Relaxed structures from a DFT study of Cu substituting for Al at the (211) twin boundary in θ-CuAl2

They can include metastable forms and reference structures, such as a clean host or a free molecule. Learned potentials proposed many of the starting structures, and made any amorphous part.

A periodic cell (Al95Cu49), relaxed in r2SCAN with the first 24 atoms held:
144
Lattice="6.8402 -4.8015 0 1.689 9.603 0 0 0 28.1067" pbc="T T T"
Cu 1.464 2.077 0.713
Cu 2.308 6.878 0.713
Al 4.456 -0.753 1.02
Al 5.3 4.048 1.02
Al 5.98 -3.622 1.318
Al 6.825 1.18 1.318
Al 1.536 -0.371 1.495
Al 2.381 4.43 1.495
Al 3.8 1.877 1.702
Al 4.644 6.678 1.702
Cu 6.787 -1.255 1.821
Cu 7.631 3.546 1.821
Cu 1.587 2.341 26.371
Cu 2.431 7.142 26.371
Al 5.429 0.671 26.752
Al 6.273 5.473 26.752
Al 0.71 0.084 27.033
Al 1.554 4.885 27.033
Al 2.979 -1.721 27.088
Al 3.823 3.08 27.088
Al 6.177 -1.979 27.387
Al 7.022 2.823 27.387
Cu 3.087 0.707 27.653
Cu 3.932 5.509 27.653
Cu 5.325 0.296 3.061
Cu 6.171 5.098 3.06
Al 1.458 2.059 3.27
Al 2.304 6.861 3.269
Al 5.315 -2.187 3.714
Al 3.003 -0.566 3.68
Al 6.159 2.614 3.715
Al 3.848 4.235 3.68
Al 7.637 -0.084 4.011
Al 8.48 4.715 4.013
Cu 3.807 1.764 4.246
Cu 4.652 6.565 4.244
Cu 2.298 3.226 5.412
Cu 3.143 8.025 5.414
Al 5.305 0.235 5.622
Al 6.148 5.034 5.621
Al 6.803 -2.421 5.939
Al 7.643 2.383 5.939
Al 2.317 0.759 6.071
Al 3.164 5.56 6.072
Al 3.811 -1.888 6.355
Al 4.656 2.915 6.36
Cu 7.649 -0.092 6.573
Cu 8.494 4.706 6.573
Cu 5.307 -3.423 7.74
Cu 6.155 1.379 7.748
Al 2.306 3.167 7.97
Al 3.152 7.965 7.972
Al 3.807 0.528 8.309
Al 4.653 5.322 8.308
Al 6.143 -1.097 8.369
Al 6.983 3.705 8.371
Al 0.82 1.034 8.7
Al 1.666 5.832 8.71
Cu 3.807 -1.944 8.904
Cu 4.642 2.848 8.912
Cu 2.324 -0.497 10.113
Cu 3.166 4.298 10.117
Al 5.301 -3.47 10.277
Al 6.158 1.345 10.288
Al 0.834 3.439 10.573
Al 1.685 8.255 10.566
Al 3.183 1.821 10.797
Al 4.054 6.63 10.766
Al 4.652 -0.773 11.036
Al 5.485 4.022 11.037
Cu 0.803 0.969 11.232
Cu 1.668 5.751 11.263
Cu 6.145 -2.287 12.304
Cu 7.026 2.539 12.315
Al 2.308 -0.52 12.692
Al 3.109 4.057 12.698
Al 4.8 1.741 13.042
Al 7.103 -0.076 13.058
Al 8.001 4.832 13.112
Al 5.604 6.562 13.055
Cu 1.61 2.001 13.332
Al 2.474 6.831 13.282
Cu 4.647 -0.669 13.601
Cu 5.513 4.118 13.587
Cu 6.182 -2.167 14.741
Cu 7.062 2.647 14.749
Al 3.186 0.805 15.03
Al 4.093 5.531 15.061
Al 1.745 3.48 15.28
Al 2.522 8.334 15.424
Al 6.128 0.293 15.558
Al 6.946 5.106 15.58
Al 3.874 -1.862 15.742
Cu 0.841 1.166 15.846
Al 4.751 2.902 15.751
Cu 1.724 5.945 15.819
Cu 2.352 -0.326 17.091
Cu 3.186 4.449 17.078
Al 6.214 -2.108 17.293
Al 7.071 2.673 17.301
Al 4.664 0.545 17.728
Al 2.352 2.145 17.731
Al 5.496 5.344 17.746
Al 3.201 6.934 17.752
Al 0.033 0.03 18.055
Al 0.883 4.828 18.051
Cu 3.87 -1.787 18.288
Cu 4.719 3.011 18.291
Cu 5.39 -3.241 19.451
Cu 6.236 1.557 19.452
Al 3.223 4.555 19.647
Al 2.382 -0.241 19.652
Al 0.891 2.412 19.975
Al 1.734 7.21 19.981
Al 5.373 -0.775 20.104
Al 6.218 4.024 20.11
Al 3.881 1.873 20.406
Al 4.721 6.672 20.404
Cu 0.041 0.086 20.609
Cu 0.886 4.886 20.613
Cu 2.392 3.422 21.779
Cu 3.236 8.225 21.779
Al 5.399 -3.156 22.008
Al 6.244 1.645 22.01
Al 3.897 -0.513 22.351
Al 1.559 1.097 22.401
Al 4.741 4.288 22.352
Al 2.405 5.897 22.4
Al 6.887 -1.022 22.754
Al 7.73 3.78 22.753
Cu 3.901 1.957 22.956
Cu 4.746 6.759 22.955
Cu 5.395 0.524 24.165
Cu 6.24 5.326 24.165
Al 2.41 3.494 24.315
Al 3.252 8.295 24.314
Al 6.893 -3.4 24.603
Al 7.739 1.401 24.603
Al 4.519 -1.803 24.81
Al 5.364 2.999 24.81
Al 3.066 0.794 25.088
Al 3.91 5.596 25.088
Cu 6.904 -0.917 25.308
Cu 7.747 3.885 25.308

A periodic cell (Al95Cu49), relaxed in r2SCAN with the first 24 atoms held:
144
Lattice="6.8402 -4.8015 0 1.689 9.603 0 0 0 28.1067" pbc="T T T"
Cu 1.464 2.077 0.713
Cu 2.308 6.878 0.713
Al 4.456 -0.753 1.02
Al 5.3 4.048 1.02
Al 5.98 -3.622 1.318
Al 6.825 1.18 1.318
Al 1.536 -0.371 1.495
Al 2.381 4.43 1.495
Al 3.8 1.877 1.702
Al 4.644 6.678 1.702
Cu 6.787 -1.255 1.821
Cu 7.631 3.546 1.821
Cu 1.587 2.341 26.371
Cu 2.431 7.142 26.371
Al 5.429 0.671 26.752
Al 6.273 5.473 26.752
Al 0.71 0.084 27.033
Al 1.554 4.885 27.033
Al 2.979 -1.721 27.088
Al 3.823 3.08 27.088
Al 6.177 -1.979 27.387
Al 7.022 2.823 27.387
Cu 3.087 0.707 27.653
Cu 3.932 5.509 27.653
Cu 5.325 0.286 3.061
Cu 6.17 5.089 3.06
Al 1.455 2.045 3.267
Al 2.299 6.847 3.267
Al 5.314 -2.199 3.714
Al 3.001 -0.586 3.679
Al 6.158 2.603 3.712
Al 3.846 4.215 3.68
Al 7.637 -0.101 4.013
Al 8.48 4.7 4.015
Cu 3.806 1.744 4.244
Cu 4.651 6.545 4.245
Cu 2.295 3.195 5.412
Cu 3.14 7.998 5.411
Al 5.298 0.201 5.618
Al 6.144 5.004 5.619
Al 6.796 -2.456 5.938
Al 7.642 2.347 5.937
Al 2.314 0.729 6.07
Al 3.158 5.531 6.068
Al 3.808 -1.92 6.364
Al 4.652 2.884 6.36
Cu 7.644 -0.131 6.57
Cu 8.49 4.671 6.575
Cu 5.305 -3.469 7.745
Cu 6.145 1.337 7.736
Al 2.293 3.116 7.969
Al 3.143 7.92 7.97
Al 3.801 0.472 8.307
Al 4.641 5.275 8.301
Al 6.134 -1.142 8.364
Al 6.98 3.659 8.37
Al 0.816 0.976 8.719
Al 1.657 5.793 8.702
Cu 3.796 -2.003 8.913
Cu 4.638 2.807 8.911
Cu 2.313 -0.562 10.123
Cu 3.145 4.249 10.111
Al 5.306 -3.538 10.282
Al 6.132 1.283 10.272
Al 0.822 3.358 10.555
Al 1.65 8.175 10.574
Al 3.191 1.772 10.775
Al 4.018 6.571 10.766
Al 4.658 -0.848 11.018
Al 5.469 3.97 11.048
Cu 0.83 0.877 11.291
Cu 1.633 5.701 11.254
Cu 6.157 -2.387 12.328
Cu 6.92 2.419 12.345
Al 2.324 -0.695 12.735
Al 3.112 4.132 12.693
Al 7.026 -0.122 12.977
Al 7.84 4.684 12.991
Al 5.591 6.484 13.017
Al 4.645 1.682 13.114
Al 2.36 6.773 13.328
Al 1.609 1.92 13.398
Cu 4.67 -0.764 13.543
Cu 5.436 4.068 13.618
Cu 6.247 -2.094 14.772
Cu 7.085 2.759 14.782
Cu 3.249 0.682 14.977
Al 4.101 5.565 15.085
Al 2.652 8.458 15.315
Al 1.687 3.643 15.385
Al 6.087 0.384 15.485
Al 7.02 5.191 15.554
Al 3.887 -1.793 15.726
Al 4.636 2.836 15.738
Cu 0.937 1.265 15.887
Cu 1.746 6.08 15.863
Cu 2.37 -0.269 17.125
Cu 3.202 4.526 17.103
Al 6.237 -2.042 17.307
Al 7.048 2.767 17.301
Al 4.678 0.59 17.712
Al 5.53 5.397 17.724
Al 3.224 7.016 17.745
Al 2.38 2.2 17.756
Al 0.884 4.916 18.047
Al 0.059 0.094 18.055
Cu 3.89 -1.74 18.288
Cu 4.72 3.063 18.284
Cu 5.405 -3.192 19.454
Cu 6.237 1.609 19.451
Al 2.396 -0.2 19.662
Al 3.227 4.602 19.654
Al 0.9 2.458 19.983
Al 1.74 7.258 19.975
Al 5.383 -0.725 20.105
Al 6.224 4.075 20.101
Al 3.886 1.921 20.405
Al 4.735 6.714 20.4
Cu 0.05 0.128 20.613
Cu 0.893 4.934 20.611
Cu 2.396 3.463 21.785
Cu 3.242 8.259 21.779
Al 5.404 -3.125 22.013
Al 6.248 1.685 22.011
Al 4.746 4.316 22.348
Al 3.899 -0.485 22.353
Al 1.567 1.133 22.4
Al 2.408 5.937 22.401
Al 6.892 -0.988 22.751
Al 7.739 3.812 22.753
Cu 3.905 1.985 22.956
Cu 4.75 6.785 22.953
Cu 5.398 0.545 24.164
Cu 6.243 5.345 24.165
Al 2.409 3.509 24.321
Al 3.252 8.309 24.318
Al 6.895 -3.389 24.602
Al 7.739 1.414 24.603
Al 4.521 -1.785 24.812
Al 5.366 3.017 24.81
Al 3.069 0.806 25.085
Al 3.914 5.61 25.085
Cu 6.903 -0.907 25.308
Cu 7.749 3.895 25.309

A periodic cell (Al95Cu49), relaxed in r2SCAN with the first 24 atoms held:
144
Lattice="6.8402 -4.8015 0 1.689 9.603 0 0 0 28.1067" pbc="T T T"
Cu 1.464 2.077 0.713
Cu 2.308 6.878 0.713
Al 4.456 -0.753 1.02
Al 5.3 4.048 1.02
Al 5.98 -3.622 1.318
Al 6.825 1.18 1.318
Al 1.536 -0.371 1.495
Al 2.381 4.43 1.495
Al 3.8 1.877 1.702
Al 4.644 6.678 1.702
Cu 6.787 -1.255 1.821
Cu 7.631 3.546 1.821
Cu 1.587 2.341 26.371
Cu 2.431 7.142 26.371
Al 5.429 0.671 26.752
Al 6.273 5.473 26.752
Al 0.71 0.084 27.033
Al 1.554 4.885 27.033
Al 2.979 -1.721 27.088
Al 3.823 3.08 27.088
Al 6.177 -1.979 27.387
Al 7.022 2.823 27.387
Cu 3.087 0.707 27.653
Cu 3.932 5.509 27.653
Cu 5.325 0.293 3.061
Cu 6.168 5.094 3.06
Al 1.456 2.054 3.269
Al 2.301 6.856 3.269
Al 5.313 -2.192 3.715
Al 3.001 -0.574 3.681
Al 6.158 2.61 3.714
Al 3.846 4.228 3.682
Al 7.637 -0.091 4.014
Al 8.477 4.71 4.016
Cu 3.806 1.756 4.247
Cu 4.65 6.559 4.247
Cu 2.294 3.212 5.415
Cu 3.139 8.016 5.415
Al 5.302 0.223 5.622
Al 6.145 5.026 5.622
Al 6.795 -2.433 5.94
Al 7.641 2.369 5.939
Al 2.314 0.747 6.074
Al 3.158 5.549 6.071
Al 3.807 -1.897 6.363
Al 4.653 2.906 6.359
Cu 7.647 -0.108 6.575
Cu 8.489 4.694 6.578
Cu 5.304 -3.438 7.749
Cu 6.15 1.365 7.743
Al 2.297 3.147 7.975
Al 3.14 7.946 7.975
Al 3.804 0.504 8.309
Al 4.641 5.309 8.306
Al 6.136 -1.112 8.37
Al 6.979 3.689 8.371
Al 0.815 1.014 8.713
Al 1.658 5.811 8.716
Cu 3.794 -1.966 8.914
Cu 4.639 2.839 8.907
Cu 2.308 -0.524 10.125
Cu 3.157 4.281 10.125
Al 5.302 -3.48 10.287
Al 6.143 1.315 10.275
Al 0.818 3.426 10.585
Al 1.663 8.21 10.57
Al 3.19 1.806 10.768
Al 4.033 6.603 10.779
Al 4.642 -0.787 11.039
Al 5.491 4.009 11.037
Cu 0.81 0.931 11.272
Cu 1.636 5.707 11.289
Cu 6.144 -2.291 12.315
Cu 6.974 2.476 12.316
Al 2.301 -0.657 12.709
Al 3.131 4.126 12.705
Al 4.745 1.709 13.039
Al 7.878 4.74 13.02
Al 5.605 6.516 13.056
Al 7.06 -0.015 13.22
Al 2.416 6.793 13.32
Al 1.553 1.983 13.351
Cu 4.647 -0.72 13.601
Cu 5.481 4.076 13.605
Cu 6.195 -2.208 14.743
Cu 7.074 2.636 14.746
Al 3.292 0.713 15.082
Al 4.114 5.517 15.082
Al 1.636 3.581 15.443
Al 2.558 8.376 15.39
Al 6.989 5.094 15.567
Al 3.906 -1.897 15.749
Cu 6.273 0.189 15.671
Al 4.76 2.859 15.749
Cu 1.791 6.014 15.836
Cu 0.922 1.194 15.864
Cu 2.378 -0.328 17.113
Cu 3.22 4.462 17.103
Al 6.228 -2.092 17.283
Al 7.068 2.668 17.274
Al 4.756 0.54 17.652
Al 5.529 5.351 17.738
Al 2.408 2.138 17.757
Al 3.225 6.952 17.757
Al 0.891 4.862 18.028
Al 0.049 0.033 18.054
Cu 3.892 -1.774 18.294
Cu 4.737 3.016 18.295
Cu 5.409 -3.229 19.442
Cu 6.248 1.572 19.454
Al 2.401 -0.236 19.661
Al 3.242 4.567 19.654
Al 0.905 2.424 19.969
Al 1.746 7.224 19.979
Al 5.378 -0.755 20.1
Al 6.228 4.037 20.111
Al 3.893 1.88 20.404
Al 4.736 6.688 20.404
Cu 0.052 0.097 20.609
Cu 0.897 4.895 20.6
Cu 2.398 3.433 21.777
Cu 3.241 8.235 21.783
Al 5.405 -3.146 22.005
Al 6.253 1.656 22.008
Al 3.901 -0.504 22.349
Al 1.568 1.108 22.398
Al 4.746 4.298 22.351
Al 2.408 5.908 22.4
Al 6.892 -1.012 22.748
Al 7.736 3.792 22.752
Cu 3.907 1.968 22.956
Cu 4.751 6.768 22.955
Cu 5.398 0.529 24.162
Cu 6.243 5.334 24.164
Al 2.409 3.498 24.315
Al 3.256 8.3 24.317
Al 6.896 -3.396 24.601
Al 7.738 1.406 24.603
Al 4.52 -1.796 24.814
Al 5.366 3.004 24.812
Al 3.068 0.799 25.087
Al 3.914 5.602 25.087
Cu 6.904 -0.914 25.307
Cu 7.748 3.888 25.307

A periodic cell (Al95Cu49), relaxed in r2SCAN with the first 24 atoms held:
144
Lattice="6.8402 -4.8015 0 1.689 9.603 0 0 0 28.1067" pbc="T T T"
Cu 1.464 2.077 0.713
Cu 2.308 6.878 0.713
Al 4.456 -0.753 1.02
Al 5.3 4.048 1.02
Al 5.98 -3.622 1.318
Al 6.825 1.18 1.318
Al 1.536 -0.371 1.495
Al 2.381 4.43 1.495
Al 3.8 1.877 1.702
Al 4.644 6.678 1.702
Cu 6.787 -1.255 1.821
Cu 7.631 3.546 1.821
Cu 1.587 2.341 26.371
Cu 2.431 7.142 26.371
Al 5.429 0.671 26.752
Al 6.273 5.473 26.752
Al 0.71 0.084 27.033
Al 1.554 4.885 27.033
Al 2.979 -1.721 27.088
Al 3.823 3.08 27.088
Al 6.177 -1.979 27.387
Al 7.022 2.823 27.387
Cu 3.087 0.707 27.653
Cu 3.932 5.509 27.653
Cu 5.326 0.297 3.06
Cu 6.17 5.1 3.06
Al 1.459 2.06 3.269
Al 2.304 6.864 3.271
Al 5.315 -2.187 3.715
Al 3.004 -0.563 3.682
Al 6.16 2.616 3.715
Al 3.85 4.239 3.682
Al 7.638 -0.083 4.01
Al 8.479 4.719 4.014
Cu 3.809 1.767 4.245
Cu 4.653 6.57 4.247
Cu 2.299 3.226 5.413
Cu 3.143 8.033 5.416
Al 5.306 0.237 5.621
Al 6.152 5.044 5.624
Al 6.8 -2.413 5.939
Al 7.649 2.391 5.94
Al 2.323 0.763 6.078
Al 3.164 5.565 6.07
Al 3.81 -1.881 6.363
Al 4.66 2.922 6.353
Cu 7.653 -0.088 6.57
Cu 8.497 4.719 6.578
Cu 6.157 1.389 7.736
Cu 5.314 -3.412 7.754
Al 2.31 3.173 7.971
Al 3.149 7.982 7.98
Al 3.811 0.538 8.317
Al 4.654 5.34 8.303
Al 6.14 -1.083 8.371
Al 6.993 3.714 8.376
Al 0.823 1.045 8.725
Al 1.666 5.843 8.701
Cu 3.799 -1.934 8.913
Cu 4.653 2.869 8.901
Cu 2.313 -0.482 10.128
Cu 3.169 4.318 10.11
Al 5.317 -3.445 10.293
Al 6.15 1.347 10.273
Al 0.834 3.46 10.576
Al 1.676 8.276 10.589
Al 3.209 1.843 10.777
Al 4.048 6.645 10.777
Al 4.645 -0.751 11.035
Al 5.512 4.04 11.024
Cu 0.843 0.995 11.311
Cu 1.647 5.764 11.258
Cu 6.148 -2.246 12.311
Cu 6.991 2.517 12.321
Al 2.305 -0.575 12.714
Al 3.17 4.175 12.654
Al 4.756 1.745 13.077
Al 7.917 4.806 13.079
Al 5.605 6.554 13.067
Al 7.197 -0.063 13.201
Al 2.443 6.841 13.286
Al 1.551 2.128 13.461
Cu 4.654 -0.673 13.603
Cu 5.489 4.11 13.598
Cu 6.107 -2.246 14.739
Cu 7.012 2.613 14.753
Al 3.232 0.729 15.096
Al 4.056 5.522 15.062
Al 2.504 8.316 15.422
Al 6.087 0.276 15.6
Al 6.924 5.069 15.585
Cu 1.352 3.547 15.662
Al 3.846 -1.913 15.755
Cu 0.84 1.117 15.818
Al 4.692 2.917 15.753
Cu 1.719 5.962 15.809
Cu 2.333 -0.354 17.113
Cu 3.189 4.472 17.091
Al 6.195 -2.155 17.279
Al 7.041 2.667 17.296
Al 2.338 2.16 17.664
Al 4.635 0.538 17.755
Al 5.482 5.333 17.756
Al 3.186 6.925 17.763
Al 0.889 4.821 18.03
Al 0.024 0.006 18.062
Cu 3.866 -1.799 18.3
Cu 4.699 3.003 18.299
Cu 5.39 -3.253 19.449
Cu 6.232 1.542 19.442
Al 3.22 4.55 19.648
Al 2.375 -0.251 19.66
Al 0.911 2.391 19.95
Al 1.724 7.205 19.991
Al 5.373 -0.792 20.11
Al 6.216 4.011 20.108
Al 3.875 1.86 20.407
Al 4.718 6.663 20.412
Cu 0.038 0.08 20.616
Cu 0.881 4.868 20.599
Cu 2.388 3.415 21.777
Cu 3.231 8.217 21.786
Al 5.395 -3.164 22.008
Al 6.24 1.633 22.002
Al 3.892 -0.517 22.35
Al 1.557 1.093 22.399
Al 4.737 4.283 22.351
Al 2.4 5.888 22.398
Al 6.885 -1.029 22.752
Al 7.724 3.771 22.751
Cu 3.9 1.952 22.955
Cu 4.744 6.753 22.957
Cu 5.395 0.52 24.163
Cu 6.237 5.321 24.166
Al 2.407 3.492 24.312
Al 3.252 8.291 24.316
Al 6.89 -3.4 24.605
Al 7.737 1.398 24.604
Al 4.517 -1.807 24.81
Al 5.362 2.995 24.811
Al 3.066 0.793 25.088
Al 3.908 5.592 25.09
Cu 6.901 -0.919 25.309
Cu 7.747 3.883 25.306

A periodic cell (Al95Cu49), relaxed in r2SCAN with the first 24 atoms held:
144
Lattice="6.8402 -4.8015 0 1.689 9.603 0 0 0 28.1067" pbc="T T T"
Cu 1.464 2.077 0.713
Cu 2.308 6.878 0.713
Al 4.456 -0.753 1.02
Al 5.3 4.048 1.02
Al 5.98 -3.622 1.318
Al 6.825 1.18 1.318
Al 1.536 -0.371 1.495
Al 2.381 4.43 1.495
Al 3.8 1.877 1.702
Al 4.644 6.678 1.702
Cu 6.787 -1.255 1.821
Cu 7.631 3.546 1.821
Cu 1.587 2.341 26.371
Cu 2.431 7.142 26.371
Al 5.429 0.671 26.752
Al 6.273 5.473 26.752
Al 0.71 0.084 27.033
Al 1.554 4.885 27.033
Al 2.979 -1.721 27.088
Al 3.823 3.08 27.088
Al 6.177 -1.979 27.387
Al 7.022 2.823 27.387
Cu 3.087 0.707 27.653
Cu 3.932 5.509 27.653
Cu 5.322 0.292 3.06
Cu 6.168 5.093 3.059
Al 1.454 2.052 3.267
Al 2.298 6.854 3.268
Al 5.308 -2.192 3.711
Al 2.998 -0.575 3.681
Al 6.152 2.609 3.709
Al 3.843 4.227 3.681
Al 7.629 -0.091 4.014
Al 8.477 4.709 4.014
Cu 3.801 1.756 4.244
Cu 4.645 6.556 4.242
Cu 2.287 3.214 5.41
Cu 3.133 8.011 5.413
Al 5.294 0.224 5.62
Al 6.139 5.018 5.616
Al 6.791 -2.436 5.936
Al 7.631 2.367 5.936
Al 2.302 0.748 6.063
Al 3.153 5.547 6.071
Al 3.801 -1.902 6.351
Al 4.642 2.9 6.361
Cu 7.636 -0.106 6.571
Cu 8.481 4.686 6.575
Cu 5.292 -3.444 7.734
Cu 6.143 1.365 7.751
Al 2.286 3.146 7.968
Al 3.131 7.941 7.972
Al 3.791 0.509 8.293
Al 4.641 5.299 8.304
Al 6.125 -1.116 8.358
Al 6.98 3.688 8.393
Al 0.801 1.012 8.702
Al 1.649 5.817 8.712
Cu 3.789 -1.965 8.893
Cu 4.626 2.834 8.909
Cu 2.305 -0.514 10.096
Cu 3.133 4.277 10.113
Al 5.285 -3.493 10.272
Al 6.138 1.326 10.287
Al 0.799 3.41 10.559
Al 1.642 8.263 10.64
Al 3.993 6.612 10.72
Al 3.168 1.805 10.77
Al 4.643 -0.799 11.017
Al 5.462 4.002 11.034
Cu 0.782 0.94 11.245
Cu 1.636 5.727 11.269
Cu 6.1 -2.343 12.318
Cu 6.965 2.499 12.331
Al 2.292 -0.654 12.642
Al 3.117 4.126 12.701
Al 6.99 -0.065 12.992
Al 4.734 1.739 13.039
Al 5.553 6.529 13.003
Al 1.493 1.955 13.328
Cu 8.332 4.53 13.309
Al 2.378 6.8 13.334
Cu 4.597 -0.698 13.589
Cu 5.496 4.11 13.571
Cu 6.236 -2.056 14.749
Cu 7.061 2.674 14.758
Al 3.265 0.77 15.09
Al 4.091 5.552 15.057
Al 1.738 3.59 15.357
Al 6.981 5.183 15.399
Al 2.506 8.361 15.49
Al 6.157 0.361 15.558
Al 3.888 -1.874 15.749
Cu 0.9 1.22 15.824
Al 4.76 2.935 15.751
Cu 1.748 6.01 15.884
Cu 2.374 -0.297 17.112
Cu 3.227 4.492 17.105
Al 6.235 -2.079 17.293
Al 7.088 2.734 17.31
Al 4.688 0.57 17.737
Al 2.382 2.179 17.748
Al 5.585 5.364 17.667
Al 3.253 6.957 17.778
Al 0.056 0.078 18.046
Al 0.906 4.858 18.063
Cu 3.897 -1.767 18.292
Cu 4.745 3.046 18.294
Cu 5.413 -3.221 19.445
Cu 6.256 1.585 19.452
Al 2.404 -0.225 19.663
Al 3.249 4.576 19.666
Al 0.908 2.433 19.983
Al 1.754 7.232 19.986
Al 5.392 -0.755 20.109
Al 6.236 4.057 20.103
Al 3.897 1.895 20.406
Al 4.748 6.694 20.408
Cu 0.06 0.104 20.612
Cu 0.902 4.907 20.616
Cu 2.405 3.438 21.787
Cu 3.251 8.242 21.786
Al 5.413 -3.143 22.009
Al 6.255 1.66 22.012
Al 3.909 -0.502 22.351
Al 1.572 1.113 22.404
Al 4.754 4.3 22.351
Al 2.419 5.914 22.404
Al 6.897 -1.008 22.752
Al 7.743 3.794 22.753
Cu 3.913 1.968 22.956
Cu 4.758 6.769 22.957
Cu 5.401 0.532 24.165
Cu 6.248 5.333 24.165
Al 2.415 3.498 24.321
Al 3.26 8.3 24.32
Al 6.899 -3.396 24.604
Al 7.743 1.406 24.602
Al 4.525 -1.796 24.813
Al 5.369 3.005 24.813
Al 3.072 0.802 25.089
Al 3.917 5.603 25.087
Cu 6.907 -0.912 25.308
Cu 7.752 3.888 25.309

A periodic cell (Al95Cu49), relaxed in r2SCAN with the first 24 atoms held:
144
Lattice="6.8402 -4.8015 0 1.689 9.603 0 0 0 28.1067" pbc="T T T"
Cu 1.464 2.077 0.713
Cu 2.308 6.878 0.713
Al 4.456 -0.753 1.02
Al 5.3 4.048 1.02
Al 5.98 -3.622 1.318
Al 6.825 1.18 1.318
Al 1.536 -0.371 1.495
Al 2.381 4.43 1.495
Al 3.8 1.877 1.702
Al 4.644 6.678 1.702
Cu 6.787 -1.255 1.821
Cu 7.631 3.546 1.821
Cu 1.587 2.341 26.371
Cu 2.431 7.142 26.371
Al 5.429 0.671 26.752
Al 6.273 5.473 26.752
Al 0.71 0.084 27.033
Al 1.554 4.885 27.033
Al 2.979 -1.721 27.088
Al 3.823 3.08 27.088
Al 6.177 -1.979 27.387
Al 7.022 2.823 27.387
Cu 3.087 0.707 27.653
Cu 3.932 5.509 27.653
Cu 5.323 0.286 3.062
Cu 6.167 5.088 3.06
Al 1.453 2.042 3.267
Al 2.296 6.846 3.265
Al 5.311 -2.2 3.714
Al 2.998 -0.589 3.679
Al 6.154 2.603 3.709
Al 3.843 4.213 3.681
Al 7.633 -0.103 4.015
Al 8.476 4.699 4.015
Cu 3.803 1.741 4.247
Cu 4.646 6.543 4.246
Cu 2.29 3.192 5.412
Cu 3.132 7.994 5.411
Al 5.292 0.198 5.621
Al 6.136 4.999 5.617
Al 6.791 -2.46 5.94
Al 7.632 2.342 5.935
Al 2.307 0.725 6.07
Al 3.15 5.527 6.071
Al 3.798 -1.92 6.361
Al 4.643 2.88 6.37
Cu 7.637 -0.136 6.571
Cu 8.48 4.666 6.57
Cu 5.287 -3.473 7.738
Cu 6.136 1.333 7.738
Al 2.286 3.111 7.97
Al 3.127 7.917 7.97
Al 3.786 0.48 8.323
Al 4.626 5.261 8.313
Al 6.115 -1.145 8.358
Al 6.964 3.656 8.363
Al 0.798 0.979 8.702
Al 1.654 5.777 8.706
Cu 3.773 -2.008 8.905
Cu 4.622 2.792 8.929
Cu 2.302 -0.542 10.112
Cu 3.133 4.22 10.134
Al 5.277 -3.549 10.267
Al 6.137 1.269 10.263
Al 0.82 3.345 10.545
Al 1.637 8.166 10.558
Al 3.99 6.567 10.753
Al 3.286 1.744 10.936
Al 4.63 -0.859 11.003
Al 5.451 3.951 11.06
Cu 0.801 0.888 11.258
Cu 1.625 5.681 11.261
Cu 6.102 -2.37 12.308
Cu 6.917 2.435 12.326
Al 2.243 -0.71 12.684
Al 3.127 4.074 12.732
Al 6.874 -0.063 12.888
Al 7.824 4.701 12.962
Al 5.547 6.529 13.008
Cu 4.724 1.791 13.324
Al 1.498 1.975 13.341
Al 2.328 6.742 13.336
Cu 4.567 -0.717 13.558
Cu 5.466 4.147 13.609
Cu 6.226 -2.026 14.752
Cu 7.088 2.776 14.755
Al 3.236 0.756 15.027
Al 4.078 5.593 15.075
Al 2.586 8.446 15.343
Al 1.681 3.676 15.36
Al 6.124 0.446 15.453
Al 7.011 5.215 15.534
Al 4.733 2.962 15.736
Al 3.895 -1.852 15.752
Cu 0.913 1.287 15.85
Cu 1.743 6.097 15.882
Cu 2.382 -0.258 17.1
Cu 3.208 4.539 17.102
Al 6.247 -2.013 17.304
Al 7.076 2.785 17.307
Al 4.721 0.6 17.694
Al 2.391 2.218 17.735
Al 5.54 5.409 17.723
Al 3.232 7.03 17.749
Al 0.068 0.121 18.046
Al 0.9 4.922 18.055
Cu 3.899 -1.724 18.292
Cu 4.736 3.074 18.28
Cu 5.415 -3.181 19.453
Cu 6.253 1.621 19.452
Al 2.401 -0.19 19.657
Al 3.242 4.609 19.657
Al 0.916 2.464 19.976
Al 1.755 7.265 19.982
Al 5.397 -0.715 20.104
Al 6.235 4.087 20.103
Al 3.899 1.928 20.401
Al 4.743 6.724 20.399
Cu 0.061 0.136 20.611
Cu 0.906 4.94 20.615
Cu 2.407 3.466 21.784
Cu 3.253 8.268 21.782
Al 5.413 -3.119 22.012
Al 6.256 1.687 22.012
Al 4.755 4.319 22.348
Al 3.909 -0.48 22.351
Al 1.575 1.139 22.401
Al 2.42 5.941 22.402
Al 6.901 -0.985 22.75
Al 7.748 3.817 22.752
Cu 3.913 1.988 22.956
Cu 4.759 6.789 22.952
Cu 5.404 0.547 24.164
Cu 6.247 5.348 24.165
Al 2.414 3.509 24.321
Al 3.257 8.31 24.32
Al 6.899 -3.388 24.601
Al 7.744 1.416 24.603
Al 4.525 -1.783 24.811
Al 5.371 3.019 24.812
Al 3.073 0.81 25.084
Al 3.917 5.613 25.084
Cu 6.906 -0.906 25.308
Cu 7.751 3.897 25.309
